Relaxed structures from a DFT study of an adatom of Bi on free-standing monolayer 1T-PtSe2

They can include metastable forms and reference structures, such as a clean host or a free molecule. Learned potentials proposed many of the starting structures, and made any amorphous part.

A slab (BiPt25Se50, charge +1), relaxed in HSE06:
76
Lattice="18.4601 0 0 -9.23 15.9869 0 0 0 19" pbc="T T F"
Se 7.399 4.272 7.123
Se 11.094 4.266 7.14
Se 9.242 7.474 7.14
Se 1.869 1.079 7.203
Se 5.535 1.064 7.183
Se 9.227 1.054 7.156
Se 12.919 1.059 7.168
Se 16.624 1.056 7.218
Se -0.007 4.246 7.243
Se 14.796 4.247 7.213
Se 3.689 4.261 7.183
Se -1.838 7.455 7.207
Se 1.828 7.452 7.202
Se 5.526 7.463 7.156
Se 12.934 7.467 7.171
Se -3.693 10.667 7.207
Se -0.011 10.652 7.202
Se 3.678 10.653 7.181
Se 7.377 10.659 7.168
Se 11.075 10.69 7.213
Se -1.863 13.844 7.202
Se 1.835 13.845 7.181
Se -5.557 13.858 7.244
Se 5.534 13.853 7.185
Se 9.227 13.868 7.218
Pt 5.568 3.215 8.449
Pt 9.237 3.2 8.44
Pt 7.39 6.399 8.44
Pt 0 0 8.507
Pt 3.722 0.027 8.526
Pt 7.389 0.003 8.481
Pt 1.884 3.21 8.526
Pt 12.912 3.196 8.47
Pt -0.004 6.391 8.526
Pt 3.697 6.397 8.481
Pt 11.076 6.395 8.452
Pt 14.763 6.391 8.492
Pt -1.851 9.589 8.508
Pt 1.84 9.588 8.497
Pt 5.532 9.589 8.472
Pt 9.224 9.584 8.47
Pt 12.916 9.589 8.492
Pt -3.697 12.788 8.526
Pt -0.006 12.786 8.497
Pt 3.683 12.784 8.483
Pt 7.372 12.78 8.491
Pt 1.841 15.983 8.472
Pt 5.524 15.981 8.491
Pt 16.582 3.189 8.552
Pt 11.052 12.766 8.552
Se 9.231 5.329 9.741
Se 0.063 2.128 9.849
Se 11.069 2.138 9.759
Se 14.726 2.12 9.811
Se 3.741 2.16 9.809
Se 7.403 2.151 9.758
Se -1.868 5.332 9.826
Se 1.868 5.342 9.818
Se 5.565 5.336 9.758
Se 12.901 5.327 9.779
Se -3.71 8.516 9.792
Se -0.003 8.528 9.813
Se 3.699 8.522 9.784
Se 7.386 8.517 9.759
Se 11.064 8.509 9.779
Se -5.547 11.704 9.826
Se -1.846 11.72 9.813
Se 1.845 11.723 9.794
Se 5.529 11.714 9.783
Se 9.199 11.693 9.811
Se -3.67 14.933 9.818
Se 0 14.929 9.784
Se 3.679 14.918 9.783
Se 7.369 14.913 9.804
Se -7.356 14.977 9.849
Bi 0.931 0.537 11.877

A slab (BiPt25Se50, net moment 1 μB), relaxed in HSE06:
76
Lattice="18.4601 0 0 -9.23 15.9869 0 0 0 19" pbc="T T F"
Se 5.55 7.429 7.387
Se 9.231 7.397 7.38
Se 12.912 7.429 7.387
Se 7.379 10.613 7.354
Se 11.083 10.613 7.354
Se -3.69 10.683 7.416
Se 0.001 10.69 7.441
Se 3.692 10.683 7.417
Se 9.231 13.767 7.388
Se 9.231 1.058 7.505
Se 7.356 4.208 7.486
Se 11.106 4.207 7.486
Se -1.83 7.466 7.471
Se 1.832 7.466 7.471
Se -5.549 13.918 7.521
Se -1.852 13.885 7.481
Se 1.854 13.885 7.481
Se 5.551 13.918 7.522
Se 5.472 1.061 7.588
Se 12.991 1.061 7.588
Se 3.638 4.195 7.574
Se 14.824 4.195 7.574
Se 0.001 4.284 7.682
Se 1.716 1.104 7.875
Se 16.746 1.104 7.875
Pt 7.385 6.375 8.722
Pt 11.077 6.375 8.722
Pt 9.231 9.547 8.654
Pt -1.85 9.623 8.738
Pt 1.852 9.623 8.738
Pt 5.541 9.574 8.684
Pt 12.921 9.574 8.684
Pt 7.379 12.72 8.725
Pt 11.084 12.72 8.725
Pt 7.379 0.004 8.817
Pt 11.084 0.004 8.818
Pt 9.231 3.186 8.796
Pt -3.702 6.419 8.754
Pt 3.704 6.419 8.754
Pt -3.696 12.797 8.766
Pt 0.001 12.807 8.766
Pt 3.698 12.797 8.767
Pt 3.675 0.001 8.948
Pt 14.788 0.001 8.949
Pt 5.525 3.194 8.862
Pt 12.937 3.194 8.862
Pt 0.001 6.47 8.852
Pt -1.841 3.303 9.057
Pt 1.844 3.303 9.057
Pt 9.231 15.774 9.079
Se 7.39 8.516 9.981
Se 11.072 8.516 9.981
Se -3.709 8.555 10.021
Se 3.711 8.556 10.021
Se 9.231 11.637 9.981
Se -5.531 11.666 10.029
Se 5.534 11.666 10.03
Se 7.397 2.137 10.128
Se 11.065 2.137 10.129
Se 9.231 5.341 10.053
Se 5.547 5.373 10.08
Se 12.915 5.373 10.08
Se 0.001 8.625 10.078
Se -1.849 11.732 10.052
Se 1.851 11.732 10.053
Se -3.659 14.886 10.136
Se 0.001 14.92 10.094
Se 3.661 14.886 10.136
Se -1.898 5.522 10.19
Se 1.9 5.522 10.19
Se -7.291 14.705 10.224
Se 7.293 14.705 10.225
Se 3.719 2.152 10.27
Se 14.743 2.152 10.27
Se 0.001 3.091 10.734
Bi 0.001 0.627 11.646

A slab (BiPt25Se50, charge -1), relaxed in HSE06:
76
Lattice="18.4601 0 0 -9.23 15.9869 0 0 0 19" pbc="T T F"
Se 7.377 10.574 7.326
Se 11.083 10.573 7.325
Se 5.556 7.431 7.396
Se 9.23 7.394 7.392
Se 12.905 7.431 7.396
Se -3.694 10.693 7.417
Se 0 10.702 7.439
Se 3.694 10.693 7.416
Se 9.23 13.788 7.366
Se 9.23 1.069 7.53
Se 7.362 4.216 7.505
Se 11.098 4.216 7.505
Se -1.838 7.474 7.469
Se 1.838 7.474 7.469
Se -5.547 13.941 7.525
Se -1.852 13.899 7.49
Se 1.852 13.899 7.49
Se 5.547 13.94 7.524
Se 5.472 1.07 7.607
Se 12.988 1.07 7.607
Se 3.664 4.207 7.569
Se 14.796 4.207 7.569
Se 0 4.297 7.667
Se 1.719 1.109 7.872
Se 16.742 1.109 7.872
Pt 7.384 6.381 8.739
Pt 11.076 6.381 8.739
Pt -1.852 9.631 8.735
Pt 1.852 9.631 8.735
Pt 5.541 9.581 8.684
Pt 9.23 9.551 8.653
Pt 12.919 9.581 8.684
Pt 7.379 12.736 8.696
Pt 11.081 12.736 8.696
Pt 7.376 0.011 8.837
Pt 11.085 0.01 8.837
Pt 9.23 3.192 8.822
Pt -3.702 6.423 8.76
Pt 3.702 6.423 8.76
Pt 0 6.479 8.844
Pt -3.701 12.808 8.767
Pt 0 12.815 8.772
Pt 3.701 12.808 8.767
Pt 5.525 3.2 8.879
Pt 12.935 3.2 8.879
Pt 3.665 0.012 8.964
Pt 14.795 0.011 8.964
Pt -1.839 3.314 9.037
Pt 1.839 3.315 9.037
Pt 9.23 15.773 9.082
Se 7.386 8.531 9.988
Se 11.074 8.531 9.988
Se -3.705 8.567 10.026
Se 3.705 8.567 10.026
Se -5.545 11.679 10.014
Se 5.544 11.679 10.014
Se 9.23 11.653 9.95
Se 9.23 5.35 10.074
Se 5.539 5.382 10.094
Se 12.921 5.382 10.094
Se 0 8.634 10.074
Se -1.852 11.737 10.054
Se 1.852 11.737 10.054
Se -3.665 14.889 10.149
Se 0 14.921 10.11
Se 3.665 14.889 10.148
Se 7.392 2.139 10.154
Se 11.068 2.139 10.153
Se -1.888 5.524 10.185
Se 1.889 5.525 10.185
Se -7.311 14.715 10.226
Se 7.311 14.714 10.225
Se 3.695 2.168 10.275
Se 14.764 2.168 10.275
Se 0 3.054 10.715
Bi 0.006 0.648 11.675

A slab (BiPt25Se50, charge +2, net moment 1 μB), relaxed in rev-vdW-DF2:
76
Lattice="18.5935 0 0 -9.2967 16.1024 0 0 0 19" pbc="T T F"
Se 9.297 7.479 7.332
Se 9.297 1.056 7.41
Se 7.404 4.254 7.396
Se 11.19 4.254 7.396
Se 5.559 7.494 7.37
Se 13.035 7.494 7.37
Se 0 10.744 7.433
Se 7.429 10.739 7.378
Se 11.164 10.739 7.378
Se -3.713 10.754 7.409
Se 3.713 10.753 7.409
Se 9.297 13.826 7.372
Se -1.871 13.958 7.434
Se 1.871 13.958 7.434
Se 5.519 1.062 7.489
Se 13.074 1.062 7.489
Se 3.634 4.225 7.521
Se 14.959 4.225 7.521
Se -1.835 7.509 7.458
Se 1.835 7.509 7.458
Se -5.606 13.996 7.483
Se 5.606 13.996 7.483
Se 0 4.28 7.635
Se 1.756 1.092 7.706
Se 16.838 1.092 7.705
Pt 9.297 3.212 8.717
Pt 7.434 6.423 8.687
Pt 11.16 6.423 8.687
Pt 5.584 9.649 8.698
Pt 9.297 9.622 8.663
Pt 13.009 9.649 8.698
Pt 7.436 0.004 8.758
Pt 11.157 0.004 8.758
Pt 5.572 3.217 8.794
Pt 13.022 3.217 8.794
Pt -3.72 6.446 8.756
Pt 3.72 6.446 8.756
Pt -1.864 9.677 8.755
Pt 1.864 9.677 8.755
Pt 7.459 12.824 8.759
Pt 11.135 12.824 8.759
Pt -3.726 12.888 8.766
Pt 0 12.891 8.755
Pt 3.726 12.888 8.766
Pt 3.717 0.028 8.877
Pt 14.876 0.028 8.876
Pt 0 6.48 8.851
Pt 9.296 15.907 8.901
Pt -1.852 3.261 9.009
Pt 1.853 3.261 9.009
Se 9.297 5.369 10.019
Se 7.454 8.563 10.004
Se 11.139 8.563 10.005
Se 7.458 2.16 10.079
Se 11.135 2.16 10.079
Se 5.601 5.386 10.07
Se 12.992 5.386 10.07
Se -3.749 8.6 10.051
Se 3.749 8.6 10.051
Se 0 8.65 10.112
Se 9.297 11.712 10.069
Se -5.581 11.769 10.077
Se -1.866 11.82 10.078
Se 1.866 11.82 10.078
Se 5.581 11.769 10.077
Se -3.687 15.024 10.12
Se 0 15.044 10.072
Se 3.687 15.024 10.12
Se 3.772 2.16 10.236
Se 14.822 2.159 10.236
Se -1.904 5.48 10.199
Se 1.904 5.48 10.199
Se -7.293 14.906 10.278
Se 7.293 14.906 10.277
Se 0 2.861 10.719
Bi 0 0.292 11.668

A slab (BiPt25Se50, charge +1), relaxed in rev-vdW-DF2:
76
Lattice="18.5935 0 0 -9.2967 16.1024 0 0 0 19" pbc="T T F"
Se 5.576 7.482 7.444
Se 9.3 7.451 7.423
Se 7.429 10.703 7.433
Se 11.164 10.718 7.448
Se 9.297 13.777 7.388
Se 9.297 1.059 7.523
Se 7.406 4.237 7.51
Se 11.195 4.238 7.515
Se -1.841 7.516 7.541
Se 1.839 7.515 7.537
Se 13.021 7.486 7.453
Se -3.72 10.758 7.488
Se -0.003 10.754 7.506
Se 3.716 10.752 7.48
Se -1.875 13.969 7.525
Se 1.87 13.97 7.52
Se 5.509 1.064 7.607
Se 13.085 1.067 7.604
Se 3.644 4.222 7.62
Se 14.955 4.221 7.628
Se -5.61 14.002 7.579
Se 5.604 13.996 7.562
Se 0.002 4.308 7.735
Se 1.73 1.104 7.875
Se 16.871 1.103 7.872
Pt 9.297 9.604 8.735
Pt 9.299 3.205 8.837
Pt 7.436 6.413 8.782
Pt 11.161 6.414 8.788
Pt -3.724 6.453 8.842
Pt 3.725 6.453 8.835
Pt 5.582 9.638 8.769
Pt 13.008 9.645 8.778
Pt -1.866 9.687 8.831
Pt 1.864 9.686 8.827
Pt 7.442 12.791 8.816
Pt 11.142 12.8 8.83
Pt -0.001 12.896 8.838
Pt 3.726 12.886 8.841
Pt 7.432 0.003 8.865
Pt 11.163 0.002 8.862
Pt 5.566 3.214 8.911
Pt 13.033 3.212 8.916
Pt 0 6.505 8.941
Pt -3.729 12.89 8.852
Pt 3.703 0.019 8.997
Pt 14.894 0.013 8.984
Pt 9.296 15.82 8.999
Pt -1.841 3.295 9.128
Pt 1.849 3.299 9.125
Se 9.297 5.367 10.129
Se -3.744 8.609 10.134
Se 3.743 8.607 10.128
Se 7.449 8.56 10.081
Se 11.143 8.562 10.089
Se 9.29 11.699 10.115
Se 5.568 11.75 10.149
Se 7.455 2.153 10.195
Se 11.142 2.15 10.196
Se 5.593 5.395 10.166
Se 13.004 5.393 10.173
Se 0 8.677 10.192
Se -5.573 11.757 10.163
Se -1.865 11.823 10.158
Se 1.865 11.822 10.154
Se -3.687 15.013 10.22
Se 0.002 15.037 10.169
Se 3.692 15.009 10.209
Se 14.844 2.151 10.349
Se -1.904 5.531 10.303
Se 1.908 5.534 10.3
Se 7.297 14.837 10.338
Se 3.757 2.162 10.35
Se -7.286 14.855 10.373
Se 0.009 3.032 10.833
Bi 0.004 0.413 11.612

A slab (BiPt25Se50, net moment 1 μB), relaxed in rev-vdW-DF2:
76
Lattice="18.5935 0 0 -9.2967 16.1024 0 0 0 19" pbc="T T F"
Se 7.431 10.689 7.336
Se 11.162 10.689 7.336
Se 5.588 7.488 7.375
Se 9.297 7.457 7.367
Se 13.005 7.488 7.374
Se -3.719 10.768 7.403
Se 0 10.775 7.428
Se 3.719 10.768 7.403
Se 9.297 13.877 7.365
Se 9.297 1.074 7.492
Se 7.409 4.246 7.473
Se 11.185 4.246 7.473
Se -1.846 7.529 7.459
Se 1.846 7.528 7.459
Se -5.593 14.026 7.506
Se -1.867 13.993 7.467
Se 1.867 13.993 7.467
Se 5.593 14.026 7.506
Se 5.51 1.077 7.573
Se 13.083 1.077 7.572
Se 3.663 4.233 7.562
Se 14.93 4.233 7.561
Se 0 4.326 7.666
Se 1.726 1.118 7.854
Se 16.868 1.118 7.854
Pt 7.437 6.427 8.732
Pt 11.157 6.427 8.732
Pt 9.297 9.62 8.663
Pt -1.865 9.701 8.748
Pt 1.865 9.7 8.748
Pt 5.581 9.65 8.693
Pt 13.012 9.65 8.692
Pt 7.434 12.819 8.729
Pt 11.159 12.819 8.729
Pt 7.43 0.012 8.826
Pt 11.163 0.012 8.826
Pt 9.297 3.216 8.805
Pt -3.73 6.47 8.765
Pt 3.729 6.47 8.765
Pt -3.726 12.898 8.775
Pt 0 12.908 8.776
Pt 3.726 12.898 8.775
Pt 5.563 3.224 8.873
Pt 13.03 3.224 8.872
Pt 0 6.526 8.862
Pt 3.699 0.014 8.955
Pt 14.895 0.013 8.955
Pt -1.853 3.33 9.063
Pt 1.853 3.33 9.063
Pt 9.297 15.887 9.065
Se 7.443 8.584 10.015
Se 11.151 8.584 10.015
Se 9.297 11.728 10.011
Se 5.585 5.417 10.114
Se 9.297 5.385 10.086
Se 13.008 5.417 10.114
Se -3.739 8.626 10.054
Se 3.739 8.626 10.054
Se 0 8.696 10.112
Se -5.577 11.759 10.059
Se -1.865 11.826 10.085
Se 1.865 11.826 10.086
Se 5.577 11.759 10.06
Se 0 15.037 10.126
Se 7.449 2.16 10.162
Se 11.145 2.16 10.162
Se -1.907 5.568 10.229
Se 1.907 5.568 10.229
Se -3.69 15.004 10.167
Se 3.69 15.004 10.167
Se 3.74 2.174 10.304
Se 14.853 2.174 10.303
Se -7.337 14.826 10.264
Se 7.337 14.826 10.264
Se 0 3.109 10.77
Bi 0.002 0.596 11.664

A slab (BiPt25Se50, charge -1), relaxed in rev-vdW-DF2:
76
Lattice="18.5935 0 0 -9.2967 16.1024 0 0 0 19" pbc="T T F"
Se 5.588 7.499 7.342
Se 9.286 7.499 7.341
Se -0.017 4.286 7.443
Se 3.748 4.29 7.359
Se 7.437 4.262 7.363
Se 11.127 4.29 7.358
Se 14.892 4.286 7.443
Se -1.859 7.544 7.408
Se 1.861 7.545 7.393
Se 13.014 7.545 7.392
Se 5.571 1.032 7.463
Se 9.303 1.032 7.463
Se 1.909 1.055 7.471
Se 12.966 1.056 7.47
Se -3.726 10.767 7.467
Se 0.008 10.767 7.467
Se 3.732 10.81 7.546
Se 11.143 10.81 7.545
Se -1.859 13.957 7.498
Se 7.437 10.823 7.551
Se -5.651 13.95 7.596
Se 1.933 13.949 7.596
Se 16.735 1.027 7.745
Se 5.733 13.969 7.995
Se 9.142 13.97 7.995
Pt 5.585 3.217 8.72
Pt 9.29 3.217 8.72
Pt 1.889 3.252 8.737
Pt 12.986 3.252 8.735
Pt 3.727 6.44 8.687
Pt 7.437 6.418 8.677
Pt 11.148 6.44 8.685
Pt -3.723 6.464 8.727
Pt 0.005 6.464 8.728
Pt 5.564 9.617 8.777
Pt 9.311 9.617 8.776
Pt -5.576 9.667 8.782
Pt -1.859 9.675 8.768
Pt 1.857 9.667 8.783
Pt -3.722 12.886 8.834
Pt 0.003 12.886 8.834
Pt -1.859 16.1 8.809
Pt 3.722 0.002 8.868
Pt 11.153 0.002 8.868
Pt -1.859 3.279 8.857
Pt 3.729 12.874 9.02
Pt 11.146 12.874 9.019
Pt 0.04 0.093 9.091
Pt 14.835 0.093 9.09
Pt 7.437 12.651 9.311
Se 1.881 5.407 10.04
Se 5.58 5.372 10.014
Se 9.295 5.372 10.013
Se 12.994 5.407 10.038
Se 7.438 8.515 10.048
Se 3.734 2.201 10.09
Se 7.438 2.17 10.079
Se 11.141 2.202 10.089
Se -1.86 5.46 10.088
Se 3.707 8.531 10.068
Se 11.168 8.531 10.066
Se -3.716 8.583 10.075
Se -0.003 8.583 10.076
Se -1.859 11.797 10.128
Se 0.083 2.352 10.209
Se 14.792 2.352 10.208
Se -5.518 11.76 10.191
Se 1.8 11.761 10.192
Se -3.699 15.029 10.175
Se -0.02 15.029 10.175
Se -7.369 15.07 10.318
Se 3.651 15.07 10.318
Se 5.442 11.559 10.354
Se 9.434 11.559 10.354
Bi 7.437 16.075 11.078
Se 7.437 13.542 11.659
